Relaxed point defects in SrCrO4 (I41/a)

Each is one defect in a periodic cell, named by the atoms that it adds and removes. Nearby atoms may have rearranged, and its site needn't be the most stable one. Unless it was free, the lattice is the bulk crystal's, which may come from another functional.

Y in place of one Sr atom (Cr28O112Sr27Y, charge +1), loosely relaxed in r2SCAN:
168
Lattice="0 -5.1891 -12.3257 -2.5945 12.9726 -6.1629 12.9726 -2.5945 6.1629" pbc="T T T"
Cr -0.039 6.541 -16.971
O -0.703 7.859 -16.18
O 0.522 5.378 -15.963
O 3.141 5.245 -14.795
Sr -0.025 -1.291 -13.865
Cr 2.582 1.284 -13.858
Sr -0.017 3.916 -13.871
Cr 2.582 6.494 -13.881
O 1.343 5.945 -12.95
O 3.831 7.049 -12.964
O -1.377 7.09 -13.036
O 1.338 0.715 -12.935
O 3.832 1.845 -12.946
O 6.573 5.942 -12.893
O 3.705 -0.773 -11.771
O 1.346 3.35 -11.721
O 6.636 3.371 -11.744
O 3.852 4.442 -11.705
O -1.368 4.48 -11.722
O 1.354 8.539 -11.704
O -1.347 9.631 -11.715
O 1.223 -2.003 -11.557
O 9.131 4.591 -11.568
Y -0.009 -3.891 -10.787
Cr 2.542 -1.339 -10.765
Cr 7.766 -1.283 -10.791
Sr 0.002 1.336 -10.796
Sr 5.18 1.302 -10.797
Cr 2.593 3.893 -10.795
Cr 7.818 3.937 -10.756
Sr -0.007 6.502 -10.794
Sr 5.147 6.496 -10.775
O 8.324 -2.53 -9.875
O 2.024 -0.072 -9.864
O 7.227 -0.029 -9.872
O 3.134 2.639 -9.876
O 8.347 2.676 -9.855
O 2.041 5.14 -9.876
O 3.145 7.844 -9.854
O 3.215 -2.506 -9.835
O 7.171 5.115 -9.822
O 0.542 -2.61 -8.772
O 9.832 5.215 -8.776
O -0.546 -0.088 -8.681
O 10.915 2.693 -8.687
O 4.613 -5.232 -8.64
O 5.761 -2.539 -8.607
O 10.924 -2.515 -8.629
O 4.641 -0.047 -8.627
O 9.81 -0.026 -8.619
O 0.543 2.634 -8.618
O 5.722 2.648 -8.629
O -0.559 5.13 -8.627
O 4.611 5.141 -8.613
O 0.555 7.826 -8.626
O 5.778 7.835 -8.63
O -0.554 10.312 -8.634
Cr 0.012 -1.357 -7.806
Cr 10.359 3.96 -7.809
Sr 2.608 -3.864 -7.715
Sr 7.798 -3.877 -7.692
Cr 5.197 -1.289 -7.698
Cr 10.371 -1.273 -7.702
Sr 2.595 1.291 -7.706
Sr 7.757 1.316 -7.7
Cr -0.008 3.887 -7.702
Cr 5.169 3.891 -7.7
Sr 2.585 6.487 -7.693
Sr 7.767 6.468 -7.703
Cr -0.001 9.071 -7.707
Cr 5.213 9.077 -7.703
Cr 10.439 -6.474 -7.603
O 1.273 -0.838 -6.891
O 9.099 3.443 -6.893
O 3.955 -1.845 -6.774
O 9.131 -1.833 -6.776
O 6.438 -0.727 -6.775
O 11.621 -0.713 -6.789
O 3.925 3.331 -6.78
O 1.237 4.441 -6.78
O 6.414 4.442 -6.776
O -1.253 8.515 -6.797
O 3.965 8.524 -6.785
O 1.246 9.626 -6.783
O 11.693 -5.947 -6.634
O 11.596 -3.282 -5.589
O 9.112 0.782 -5.56
O -1.208 11.059 -5.576
O 9.158 -4.46 -5.548
O 6.449 -3.333 -5.528
O 3.924 0.738 -5.523
O 1.252 1.817 -5.548
O 6.412 1.859 -5.513
O -1.255 5.946 -5.534
O 3.933 5.928 -5.53
O 9.126 5.941 -5.55
O 1.245 7.04 -5.536
O 6.429 7.036 -5.534
Cr 10.421 -3.929 -4.651
Cr 5.192 -3.882 -4.616
Sr 2.59 -1.304 -4.62
Sr 7.794 -1.29 -4.61
Cr 0 1.276 -4.629
Cr 5.166 1.296 -4.6
Cr 10.364 1.317 -4.637
Sr 2.573 3.879 -4.612
Sr 7.775 3.909 -4.62
Cr -0.004 6.497 -4.617
Cr 5.179 6.486 -4.614
Cr 10.377 6.488 -4.631
Sr 2.581 9.084 -4.617
Sr 7.799 9.07 -4.624
O 11.078 -5.24 -3.84
O 9.859 -2.748 -3.661
O 4.636 -2.636 -3.697
O 0.55 0.032 -3.705
O 5.716 0.047 -3.68
O 10.912 0.056 -3.73
O -0.549 2.53 -3.716
O 4.595 2.533 -3.674
O 9.812 2.559 -3.712
O 0.541 5.247 -3.695
O 5.736 5.241 -3.691
O 10.928 5.237 -3.717
O 4.623 7.737 -3.7
O 9.828 7.737 -3.71
O -0.549 7.759 -3.708
O 5.786 10.43 -3.679
O 7.25 -2.646 -2.454
O 8.341 0.051 -2.455
O 7.227 2.547 -2.457
O 3.133 5.234 -2.462
O 8.34 5.268 -2.453
O 7.228 7.753 -2.464
O 1.992 2.509 -2.374
O 2.023 7.723 -2.446
O 3.052 0.017 -2.347
Sr 10.373 3.887 -1.55
Sr 5.199 -1.312 -1.528
Sr 10.391 -1.301 -1.54
Cr 7.781 1.299 -1.539
Sr 5.176 3.887 -1.544
Cr 7.78 6.512 -1.536
Sr 5.188 9.086 -1.545
Sr 10.401 9.066 -1.536
Cr 2.533 1.278 -1.435
O 11.754 -4.491 -0.703
O 9.05 -3.341 -0.614
O 6.534 0.742 -0.62
O 11.717 0.741 -0.617
O 3.8 1.836 -0.559
O 9.024 1.852 -0.615
O 6.528 5.951 -0.626
O 9.02 7.08 -0.608
O 1.276 0.75 -0.47
O 11.734 -1.883 0.609
O 3.829 -0.73 0.62
O 9.055 -0.749 0.636
O 6.505 3.358 0.626
O 9.008 4.451 0.604
O 6.557 -1.852 0.653
Sr 10.38 1.304 1.547
Sr 10.364 6.453 1.526
Cr 7.814 -1.303 1.562
Sr 5.241 1.289 1.555
O 7.277 -0.052 2.487
O 10.981 -2.514 3.783
O 9.926 -0.02 3.811

Y in place of one Sr atom (Cr10O40Sr9Y, charge +1), relaxed in HSE06:
60
Lattice="7.7836 2.5945 -6.1629 -2.5945 7.7836 -6.1629 7.7836 2.5945 6.1629" pbc="T T T"
O 7.096 10.426 -10.045
O 5.708 7.89 -8.695
Cr 5.171 9.152 -7.827
Sr 7.74 6.509 -7.682
O 3.922 8.645 -6.911
O 6.402 9.687 -6.91
O 9.156 8.505 -6.793
O 6.507 4.437 -6.633
O 6.387 7.135 -5.571
O 9.267 11.161 -5.617
O 3.967 5.961 -5.543
O 1.232 7.004 -5.541
O 9.031 5.79 -5.374
O 11.729 12.365 -5.376
Cr -0.038 6.512 -4.651
Cr 5.235 6.454 -4.651
Sr 7.799 9.155 -4.65
Sr 2.52 3.904 -4.605
Y 7.787 3.887 -4.631
Cr 10.351 6.441 -4.605
Sr 2.671 9.065 -4.606
Cr 10.411 11.713 -4.606
O 5.886 5.134 -3.882
O 4.541 2.487 -3.687
O 11.031 5.29 -3.685
O 9.86 7.71 -3.714
O 5.686 10.408 -3.728
O 10.904 10.445 -3.715
O 0.513 5.37 -3.637
O 4.684 7.598 -3.64
O 7.24 2.611 -2.622
O 8.334 5.172 -2.621
O 3.169 5.258 -2.463
O 2.026 7.709 -2.462
O 7.27 7.675 -2.533
O 1.991 2.508 -2.346
O 12.54 7.752 -2.344
O 8.221 10.405 -2.347
Cr 7.807 6.413 -1.664
Sr 5.166 3.841 -1.576
Sr 10.407 3.936 -1.573
Cr 2.597 6.483 -1.547
Sr 5.24 9.052 -1.517
Sr 10.38 9.08 -1.546
Cr 2.525 1.276 -1.43
Cr 13.047 6.504 -1.427
O 6.576 5.877 -0.749
O 9.056 6.921 -0.748
O 3.785 1.811 -0.559
O 11.786 5.968 -0.558
O 3.823 7.054 -0.631
O 1.281 0.747 -0.475
O 3.711 4.399 0.548
O 6.519 3.394 0.635
O 9.053 4.388 0.635
O 6.595 8.425 0.591
Cr 7.786 3.892 1.535
Sr 5.179 6.41 1.512
O 7.289 5.159 2.435
O 5.796 2.677 3.82

Y in place of one Sr atom (Cr10O40Sr9Y, atomic moments summing to 0.9 μB), loosely relaxed in HSE06:
60
Lattice="7.7836 2.5945 -6.1629 -2.5945 7.7836 -6.1629 7.7836 2.5945 6.1629" pbc="T T T"
O 7.061 10.436 -10.036
O 5.696 7.891 -8.704
Cr 5.169 9.156 -7.833
Sr 7.709 6.527 -7.644
O 3.922 8.656 -6.917
O 6.402 9.701 -6.926
O 9.159 8.501 -6.775
O 6.507 4.42 -6.675
O 6.481 7.122 -5.56
O 9.247 11.129 -5.614
O 3.888 5.95 -5.526
O 1.182 7.028 -5.549
O 9.071 5.767 -5.372
O 11.694 12.359 -5.378
Cr 5.236 6.456 -4.651
Sr 7.747 9.076 -4.653
Y 7.696 3.94 -4.619
Sr 2.579 3.979 -4.61
Cr 10.38 6.425 -4.604
Cr -0.073 6.53 -4.647
Sr 2.741 9.002 -4.606
Cr 10.392 11.686 -4.605
O 5.906 5.047 -3.883
O 4.515 2.446 -3.679
O 11.066 5.273 -3.688
O 4.673 7.696 -3.66
O 9.881 7.684 -3.704
O 10.901 10.421 -3.715
O 5.71 10.459 -3.724
O 0.497 5.391 -3.637
O 7.228 2.608 -2.625
O 8.366 5.18 -2.589
O 7.295 7.678 -2.508
O 3.161 5.26 -2.441
O 2.003 7.705 -2.444
O 12.538 7.737 -2.378
O 8.222 10.405 -2.352
O 1.987 2.517 -2.339
Sr 5.184 3.872 -1.625
Sr 10.409 3.932 -1.575
Cr 7.82 6.417 -1.64
Sr 5.228 9.019 -1.568
Cr 2.593 6.487 -1.531
Cr 13.045 6.491 -1.456
Sr 10.417 9.066 -1.497
Cr 2.523 1.275 -1.434
O 6.58 5.885 -0.732
O 9.059 6.935 -0.715
O 3.787 1.811 -0.565
O 11.789 5.943 -0.587
O 3.817 7.058 -0.613
O 1.276 0.745 -0.488
O 3.737 4.398 0.548
O 6.537 3.407 0.627
O 9.063 4.424 0.626
O 6.558 8.432 0.599
Cr 7.797 3.924 1.527
Sr 5.173 6.413 1.51
O 7.289 5.192 2.422
O 5.801 2.664 3.793

One O vacancy (Cr10O39Sr10, charge +2), loosely relaxed in r2SCAN:
59
Lattice="7.7836 2.5945 -6.1629 -2.5945 7.7836 -6.1629 7.7836 2.5945 6.1629" pbc="T T T"
O 7.35 10.394 -9.997
O 5.78 7.874 -8.617
Sr 7.901 6.63 -7.696
Cr 5.189 9.129 -7.73
O 3.896 8.592 -6.861
O 6.434 4.612 -6.837
O 9.16 8.642 -6.788
O 6.39 9.747 -6.777
O 1.19 6.876 -5.716
O 11.535 12.286 -5.707
O 3.949 6.059 -5.59
O 6.494 7.084 -5.592
O 8.959 11.317 -5.56
O 9.205 5.906 -5.531
Sr 7.769 3.888 -4.678
Cr -0.013 6.453 -4.681
Cr 5.224 6.585 -4.677
Sr 2.446 8.827 -4.744
Sr 7.858 9.09 -4.661
Cr 10.316 11.771 -4.725
Sr 2.716 4.031 -4.583
Cr 10.457 6.494 -4.644
O 4.698 2.652 -3.761
O 4.73 7.878 -3.772
O 10.847 10.491 -3.841
O 0.578 5.265 -3.72
O 5.725 5.334 -3.746
O 11.1 5.301 -3.693
O 9.897 7.747 -3.738
O 2.057 2.622 -2.53
O 7.259 2.563 -2.536
O 8.32 5.172 -2.537
O 3.169 5.326 -2.459
O 2.107 7.847 -2.451
O 12.408 7.818 -2.47
O 8.305 10.485 -2.532
O 7.461 7.753 -2.306
Sr 10.363 3.886 -1.655
Cr 2.541 1.341 -1.614
Sr 5.191 3.873 -1.567
Cr 13.05 6.61 -1.612
Sr 10.309 9.137 -1.643
Cr 7.858 6.366 -1.509
Cr 2.634 6.576 -1.542
Sr 5.334 8.968 -1.537
O 1.241 0.78 -0.76
O 11.904 5.905 -0.74
O 3.763 1.841 -0.638
O 6.56 5.853 -0.64
O 3.88 7.105 -0.622
O 9.156 6.64 -0.528
O 3.872 4.491 0.565
O 6.461 8.505 0.656
O 6.395 3.25 0.772
Sr 5.117 6.577 1.502
Cr 7.118 3.595 2.165
O 8.539 2.867 2.276
O 7.22 5.19 2.391
O 6.107 2.87 3.445

One O vacancy (Cr10O39Sr10, charge +1, atomic moments summing to 0.9 μB), loosely relaxed in r2SCAN:
59
Lattice="7.7836 2.5945 -6.1629 -2.5945 7.7836 -6.1629 7.7836 2.5945 6.1629" pbc="T T T"
O 7.339 10.392 -10.001
O 5.832 7.934 -8.645
Sr 7.864 6.583 -7.723
Cr 5.211 9.155 -7.737
O 3.932 8.568 -6.881
O 6.479 4.615 -6.811
O 9.151 8.624 -6.804
O 6.403 9.788 -6.781
O 1.211 6.919 -5.717
O 11.545 12.283 -5.692
O 9.175 5.925 -5.563
O 3.95 6.02 -5.587
O 6.469 7.113 -5.58
O 8.977 11.29 -5.546
Sr 7.771 3.905 -4.695
Cr 0.003 6.467 -4.698
Cr 10.422 6.508 -4.664
Cr 5.218 6.558 -4.67
Sr 2.479 8.877 -4.746
Sr 7.812 9.12 -4.654
Cr 10.332 11.755 -4.711
Sr 2.72 3.998 -4.597
O 5.746 5.306 -3.751
O 5.881 10.501 -3.767
O 10.885 10.482 -3.832
O 4.704 2.629 -3.742
O 0.601 5.279 -3.74
O 11.051 5.291 -3.741
O 9.848 7.74 -3.739
O 4.682 7.809 -3.741
O 2.075 2.599 -2.534
O 7.258 2.587 -2.533
O 8.332 5.19 -2.518
O 3.181 5.31 -2.462
O 2.098 7.828 -2.467
O 12.443 7.876 -2.472
O 8.366 10.478 -2.519
O 7.398 7.751 -2.339
Sr 10.403 3.912 -1.666
Cr 2.579 1.33 -1.612
Cr 2.629 6.561 -1.55
Cr 13.033 6.628 -1.564
Sr 5.292 9.026 -1.571
Sr 10.361 9.09 -1.638
Sr 5.211 3.864 -1.534
Cr 7.832 6.393 -1.515
O 1.303 0.763 -0.735
O 11.824 5.907 -0.745
O 3.794 1.865 -0.641
O 6.544 5.857 -0.646
O 3.864 7.106 -0.623
O 9.107 6.729 -0.527
O 3.839 4.518 0.556
O 6.49 8.505 0.623
O 6.397 3.207 0.76
Sr 5.161 6.55 1.514
Cr 7.099 3.588 2.189
O 7.253 5.196 2.398
O 6.027 2.905 3.445

One Cr vacancy (Cr9O40Sr10, charge -6), relaxed in r2SCAN:
59
Lattice="7.7836 2.5945 -6.1629 -2.5945 7.7836 -6.1629 7.7836 2.5945 6.1629" pbc="T T T"
O 7.184 10.489 -9.962
O 5.622 7.786 -8.755
Cr 5.127 9.063 -7.865
Sr 7.717 6.628 -7.653
O 6.457 9.608 -7.097
O 3.963 8.536 -6.822
O 9.097 8.599 -6.789
O 6.419 4.591 -6.655
O 9.466 11.029 -5.737
O 3.934 5.936 -5.618
O 1.259 7.032 -5.62
O 8.974 5.881 -5.454
O 11.781 12.28 -5.453
O 6.327 7.215 -5.432
Sr 7.346 9.677 -4.709
Sr 7.785 3.891 -4.625
Cr 5.152 6.382 -4.61
Cr 10.274 6.525 -4.636
Cr 0.039 6.588 -4.612
Cr 10.481 11.638 -4.634
Sr 3.189 9.52 -4.536
O 4.458 2.432 -3.808
O 5.793 5.077 -3.796
O 11.109 5.353 -3.811
O 9.825 7.744 -3.629
O 5.359 9.79 -3.6
O 10.93 10.417 -3.629
O 0.646 5.578 -3.505
O 4.545 7.393 -3.503
O 7.088 2.523 -2.593
O 8.481 5.26 -2.596
O 7.351 7.781 -2.589
O 3.077 5.206 -2.454
O 2.114 7.771 -2.455
O 12.428 7.713 -2.421
O 8.328 10.448 -2.425
O 2.066 2.565 -2.149
Cr 7.846 6.501 -1.702
Sr 5.045 3.821 -1.595
Sr 10.521 3.963 -1.597
Cr 2.596 6.488 -1.54
Sr 5.258 8.939 -1.491
Sr 10.377 9.079 -1.541
Cr 2.609 1.233 -1.382
Cr 12.958 6.55 -1.379
O 6.517 5.954 -0.933
O 9.011 7.028 -0.66
O 3.878 6.971 -0.625
O 1.365 0.597 -0.494
O 3.884 1.726 -0.488
O 11.683 6.054 -0.487
O 3.504 4.54 0.424
O 5.894 3.721 0.516
O 9.67 4.062 0.513
O 6.648 8.351 0.727
Sr 5.628 5.888 1.454
Sr 9.783 6.047 1.626
O 7.614 5.776 2.564
O 5.718 2.626 4.014

One Cr vacancy (Cr9O40Sr10, charge -5, atomic moments summing to 0.8 μB), loosely relaxed in r2SCAN:
59
Lattice="7.7836 2.5945 -6.1629 -2.5945 7.7836 -6.1629 7.7836 2.5945 6.1629" pbc="T T T"
O 7.187 10.482 -9.954
O 5.632 7.785 -8.745
Cr 5.138 9.063 -7.853
Sr 7.725 6.609 -7.666
O 6.463 9.611 -7.078
O 3.97 8.543 -6.814
O 9.101 8.585 -6.791
O 6.421 4.578 -6.673
O 9.449 11.037 -5.732
O 3.936 5.931 -5.61
O 1.257 7.04 -5.61
O 8.979 5.885 -5.459
O 11.778 12.274 -5.458
O 6.339 7.189 -5.446
Sr 7.419 9.59 -4.71
Sr 7.784 3.891 -4.624
Cr 5.157 6.385 -4.61
Cr 10.278 6.52 -4.637
Cr 0.034 6.586 -4.612
Cr 10.479 11.641 -4.635
Sr 3.102 9.446 -4.534
O 4.488 2.444 -3.796
O 5.789 5.084 -3.79
O 11.081 5.339 -3.799
O 5.34 9.785 -3.7
O 9.821 7.742 -3.64
O 10.936 10.418 -3.638
O 0.636 5.558 -3.511
O 4.554 7.414 -3.511
O 7.101 2.529 -2.572
O 8.467 5.256 -2.576
O 7.341 7.783 -2.58
O 3.09 5.208 -2.454
O 2.101 7.766 -2.454
O 12.432 7.706 -2.428
O 8.324 10.456 -2.431
O 2.065 2.571 -2.167
Cr 7.835 6.502 -1.691
Sr 5.068 3.831 -1.581
Sr 10.5 3.952 -1.584
Cr 2.596 6.487 -1.541
Sr 5.247 8.959 -1.504
Sr 10.378 9.08 -1.541
Cr 2.611 1.244 -1.392
Cr 12.956 6.539 -1.39
O 6.511 5.953 -0.914
O 9.003 7.023 -0.652
O 3.874 6.983 -0.628
O 1.363 0.609 -0.512
O 3.889 1.738 -0.499
O 11.679 6.042 -0.497
O 3.525 4.529 0.428
O 5.889 3.741 0.617
O 9.676 4.043 0.611
O 6.636 8.378 0.715
Sr 5.552 5.979 1.454
Sr 9.868 6.117 1.629
O 7.628 5.781 2.466
O 5.719 2.619 3.995

One Cr vacancy (Cr9O40Sr10, charge -7, atomic moments summing to 0.9 μB), relaxed in r2SCAN:
59
Lattice="7.7836 2.5945 -6.1629 -2.5945 7.7836 -6.1629 7.7836 2.5945 6.1629" pbc="T T T"
O 7.189 10.491 -9.963
O 5.634 7.777 -8.758
Cr 5.132 9.062 -7.867
Sr 7.7 6.619 -7.664
O 6.482 9.607 -7.105
O 3.955 8.53 -6.825
O 9.099 8.586 -6.788
O 6.43 4.589 -6.657
O 9.466 11.02 -5.73
O 3.927 5.928 -5.613
O 1.265 7.043 -5.615
O 8.971 5.884 -5.453
O 11.784 12.275 -5.451
O 6.321 7.212 -5.434
Sr 7.344 9.671 -4.713
Sr 7.784 3.89 -4.619
Cr 5.147 6.38 -4.61
Cr 10.272 6.526 -4.635
Cr 0.044 6.591 -4.613
Cr 10.483 11.636 -4.631
Sr 3.19 9.517 -4.539
O 4.461 2.432 -3.809
O 5.787 5.076 -3.797
O 11.107 5.352 -3.813
O 9.82 7.747 -3.632
O 5.359 9.787 -3.615
O 10.936 10.413 -3.63
O 0.657 5.578 -3.509
O 4.534 7.394 -3.507
O 7.087 2.539 -2.59
O 8.483 5.245 -2.591
O 7.34 7.79 -2.591
O 3.09 5.205 -2.449
O 12.425 7.722 -2.42
O 2.102 7.769 -2.449
O 8.33 10.441 -2.424
O 2.066 2.585 -2.147
Cr 7.841 6.502 -1.703
Sr 5.069 3.813 -1.583
Sr 10.498 3.968 -1.583
Cr 2.596 6.487 -1.537
Sr 5.272 8.949 -1.501
Sr 10.378 9.081 -1.54
Cr 2.611 1.24 -1.383
Cr 12.956 6.544 -1.38
O 6.492 5.956 -0.941
O 9.019 7.036 -0.661
O 3.875 6.983 -0.624
O 1.355 0.599 -0.496
O 3.897 1.738 -0.496
O 11.669 6.042 -0.493
O 3.505 4.547 0.428
O 5.891 3.721 0.535
O 9.673 4.061 0.534
O 6.654 8.355 0.726
Sr 5.628 5.893 1.453
Sr 9.783 6.048 1.624
O 7.615 5.779 2.55
O 5.717 2.605 4.016

One interstitial O atom (Cr10O41Sr10, charge -2), relaxed in r2SCAN:
61
Lattice="7.7836 2.5945 -6.1629 -2.5945 7.7836 -6.1629 7.7836 2.5945 6.1629" pbc="T T T"
O 7.213 10.388 -9.865
O 5.717 8.032 -8.81
Cr 5.204 9.214 -7.798
Sr 7.608 6.579 -7.574
O 6.659 4.212 -7.032
O 3.837 8.754 -7.02
O 6.451 9.554 -6.769
O 9.151 8.597 -6.665
O 5.228 6.459 -6.648
O 9.413 5.93 -5.669
O 1.086 7.113 -5.646
O 9.168 11.161 -5.551
O 11.639 12.301 -5.421
O 3.466 6.327 -5.066
O 7.021 6.648 -5.108
Cr 5.236 6.494 -4.906
Sr 7.734 4.201 -4.656
Sr 2.759 8.831 -4.665
Cr -0.049 6.537 -4.63
Cr 10.538 6.476 -4.631
Cr 10.395 11.644 -4.568
Sr 2.773 4.03 -4.485
Sr 7.674 8.94 -4.489
O 5.109 7.987 -4.087
O 5.4 5.042 -4.015
O 11.038 5.194 -3.723
O 0.603 5.335 -3.706
O 9.879 7.663 -3.692
O 10.949 10.34 -3.729
O 5.835 10.59 -3.552
O 4.631 2.417 -3.55
O 12.563 7.555 -2.666
O 7.394 2.803 -2.454
O 2.069 7.631 -2.48
O 2.055 2.544 -2.402
O 8.414 5.366 -2.447
O 8.404 10.441 -2.385
O 7.245 7.805 -2.251
O 3.192 5.177 -2.241
Cr 13.055 6.383 -1.636
Cr 2.647 1.316 -1.48
Sr 5.257 3.843 -1.496
Sr 10.438 3.908 -1.547
Sr 5.221 9.21 -1.472
Cr 2.625 6.488 -1.44
Cr 7.844 6.523 -1.43
Sr 10.651 8.999 -1.404
O 3.891 1.903 -0.57
O 6.606 5.858 -0.566
O 11.798 6.066 -0.608
O 3.878 7.151 -0.593
O 1.421 0.748 -0.535
O 9.091 7.044 -0.498
O 9.115 4.455 0.624
O 6.483 8.51 0.647
O 6.646 3.297 0.712
O 4.017 4.509 0.664
Sr 5.236 6.517 1.513
Cr 7.872 3.96 1.585
O 7.301 5.257 2.421
O 5.65 2.401 3.719

One interstitial Sr atom (Cr10O40Sr11, charge +2), loosely relaxed in r2SCAN:
61
Lattice="7.7836 2.5945 -6.1629 -2.5945 7.7836 -6.1629 7.7836 2.5945 6.1629" pbc="T T T"
O 7.213 10.268 -9.818
O 5.784 7.84 -8.725
Cr 5.253 9.075 -7.797
Sr 7.714 6.373 -7.734
O 9.063 8.429 -7.174
O 6.541 9.649 -6.934
O 6.494 4.304 -6.767
O 4.113 8.491 -6.761
O 6.385 6.927 -5.613
O 9.29 11.259 -5.567
O 1.259 7.089 -5.539
O 3.883 5.904 -5.407
O 9.11 6.041 -5.408
O 11.746 12.32 -5.433
Sr 9.651 8.942 -4.96
Sr 2.716 9.012 -4.721
Sr 2.501 3.805 -4.618
Sr 7.907 3.91 -4.6
Cr 5.21 6.401 -4.594
Cr 0.033 6.491 -4.615
Sr 6.681 9.163 -4.551
Cr 10.465 11.823 -4.558
Cr 10.468 6.241 -4.495
O 10.999 4.821 -3.922
O 4.65 2.651 -3.677
O 5.836 5.203 -3.693
O 0.642 5.283 -3.691
O 4.81 7.773 -3.707
O 10.963 10.478 -3.686
O 10.08 7.261 -3.269
O 8.246 10.386 -2.765
O 2.138 7.709 -2.665
O 3.341 5.25 -2.624
O 7.383 7.731 -2.587
O 7.189 2.513 -2.504
O 12.597 7.775 -2.45
O 2.031 2.539 -2.447
O 8.385 5.171 -2.384
Cr 2.61 6.433 -1.782
Cr 2.644 1.215 -1.685
Sr 10.489 3.909 -1.573
Cr 7.787 6.484 -1.585
Sr 5.22 3.88 -1.528
Cr 12.962 6.477 -1.504
Sr 10.422 9.021 -1.393
Sr 5.127 9.064 -1.389
O 3.982 1.684 -0.847
O 6.429 6.019 -0.768
O 1.488 0.661 -0.664
O 11.639 6.09 -0.599
O 3.62 6.979 -0.571
O 8.934 7.007 -0.538
O 6.582 8.507 0.616
O 6.473 3.457 0.662
O 3.774 4.472 0.739
O 9.091 4.128 0.76
Sr 5.322 6.55 1.498
Cr 7.69 4.016 1.607
O 7.342 5.468 2.259
O 7.915 2.9 2.792
O 5.534 2.537 3.794

One interstitial Sr atom (Cr10O40Sr11, charge +1, atomic moments summing to 0.9 μB), loosely relaxed in r2SCAN:
61
Lattice="7.7836 2.5945 -6.1629 -2.5945 7.7836 -6.1629 7.7836 2.5945 6.1629" pbc="T T T"
O 7.223 10.24 -9.814
O 5.795 7.849 -8.709
Cr 5.234 9.081 -7.791
Sr 7.718 6.396 -7.733
O 9.035 8.457 -7.222
O 6.499 9.678 -6.916
O 6.5 4.306 -6.755
O 4.084 8.493 -6.769
O 6.398 6.973 -5.626
O 1.26 7.102 -5.557
O 9.255 11.222 -5.549
O 3.906 5.924 -5.424
O 9.092 6.05 -5.388
O 11.75 12.278 -5.409
Sr 9.692 8.909 -5.032
Sr 2.718 9.03 -4.713
Sr 2.544 3.797 -4.611
Sr 7.906 3.883 -4.594
Cr 5.229 6.426 -4.604
Cr 0.043 6.484 -4.634
Cr 10.461 6.22 -4.48
Sr 6.743 9.189 -4.532
Cr 10.452 11.79 -4.528
O 10.977 4.792 -3.901
O 4.617 2.635 -3.655
O 5.871 5.218 -3.718
O 0.65 5.259 -3.734
O 4.831 7.795 -3.708
O 10.953 10.41 -3.666
O 10.106 7.272 -3.264
O 3.346 5.23 -2.654
O 2.163 7.755 -2.674
O 8.22 10.385 -2.711
O 7.399 7.709 -2.595
O 7.17 2.508 -2.513
O 1.996 2.536 -2.446
O 8.42 5.154 -2.366
O 12.615 7.8 -2.435
Cr 2.62 6.438 -1.82
Cr 2.618 1.231 -1.659
Sr 5.196 3.899 -1.555
Sr 10.543 3.866 -1.551
Cr 7.814 6.474 -1.582
Cr 12.966 6.493 -1.496
Sr 10.422 9.039 -1.424
Sr 5.071 9.063 -1.378
O 3.95 1.721 -0.823
O 6.462 6.008 -0.759
O 1.454 0.684 -0.64
O 11.636 6.099 -0.604
O 3.652 6.945 -0.582
O 8.954 7.019 -0.537
O 6.467 3.466 0.634
O 6.585 8.513 0.597
O 3.789 4.427 0.748
O 9.085 4.148 0.775
Sr 5.297 6.578 1.492
Cr 7.672 4.019 1.601
O 7.301 5.457 2.277
O 7.888 2.876 2.769
O 5.532 2.561 3.788

O in place of one Sr atom (Cr10O41Sr9, charge -2), loosely relaxed in r2SCAN:
60
Lattice="7.7836 2.5945 -6.1629 -2.5945 7.7836 -6.1629 7.7836 2.5945 6.1629" pbc="T T T"
O 7.34 10.15 -9.717
O 5.804 7.769 -8.584
Sr 7.837 6.4 -7.713
Cr 5.215 9.012 -7.663
O 6.39 4.432 -6.938
O 3.938 8.431 -6.793
O 9.137 8.535 -6.808
O 6.436 9.583 -6.705
O 9.299 5.983 -5.715
O 11.461 12.141 -5.654
O 6.464 7.016 -5.568
O 1.223 7.057 -5.554
O 3.918 5.987 -5.478
O 9.019 11.068 -5.51
Cr 10.427 6.468 -4.668
Sr 2.554 9.052 -4.672
Sr 2.69 3.847 -4.631
Cr 0.019 6.426 -4.608
Cr 5.218 6.534 -4.633
Sr 7.777 9.031 -4.588
Cr 10.325 11.605 -4.641
O 5.83 4.853 -4.103
O 4.705 7.93 -3.856
O 0.604 5.109 -3.788
O 9.791 7.691 -3.753
O 10.953 10.355 -3.755
O 4.628 2.453 -3.668
O 10.915 5.186 -3.747
O 5.807 10.47 -3.668
O 5.731 5.876 -3.035
O 2.051 2.545 -2.537
O 3.149 5.18 -2.459
O 2.097 7.701 -2.496
O 12.323 7.7 -2.533
O 8.439 10.456 -2.548
O 7.276 2.467 -2.391
O 8.373 5.353 -2.353
O 7.3 7.885 -2.281
Cr 2.661 1.311 -1.622
Sr 5.299 3.869 -1.563
Sr 10.304 3.862 -1.588
Cr 2.618 6.455 -1.562
Cr 12.928 6.455 -1.632
Sr 10.342 9.052 -1.571
Sr 5.17 9.168 -1.492
Cr 7.816 6.557 -1.425
O 1.451 0.725 -0.727
O 3.902 1.885 -0.69
O 11.705 5.9 -0.665
O 3.88 7.002 -0.66
O 6.608 5.948 -0.478
O 9.089 7.081 -0.51
O 6.593 3.247 0.61
O 9.02 4.468 0.619
O 3.962 4.446 0.667
O 6.501 8.542 0.661
Cr 7.796 3.877 1.541
Sr 5.201 6.518 1.554
O 7.175 5.093 2.456
O 5.706 2.607 3.613
